Relaxed crystal structures

MgNiO3 (P63/mmc), relaxed in r2SCAN+U:
{"group": "P6_3/mmc", "cell": {"a": 4.938, "c": 4.752}, "sites": [["Mg", "2c", "1/3", "2/3", 0.25], ["Ni", "2a", 0, 0, 0], ["O", "6h", 0.8359, 0.6718, 0.25]]}

CaNiO3 (P63/mmc), relaxed in r2SCAN+U:
{"group": "P6_3/mmc", "cell": {"a": 5.165, "c": 4.72}, "sites": [["Ca", "2c", "1/3", "2/3", 0.25], ["Ni", "2a", 0, 0, 0], ["O", "6h", 0.8406, 0.6812, 0.25]]}

CaNiO3 (P6322), relaxed in r2SCAN+U:
{"group": "P6_322", "cell": {"a": 5.39, "c": 4.847}, "sites": [["Ca", "2c", "1/3", "2/3", 0.25], ["Ni", "2b", 0, 0, 0.25], ["O", "6g", 0.2633, 0, 0]]}

SrNiO3 (P6322), relaxed in r2SCAN+U:
{"group": "P6_322", "cell": {"a": 5.69, "c": 4.898}, "sites": [["Sr", "2c", "1/3", "2/3", 0.25], ["Ni", "2b", 0, 0, 0.25], ["O", "6g", 0.2488, 0, 0]]}
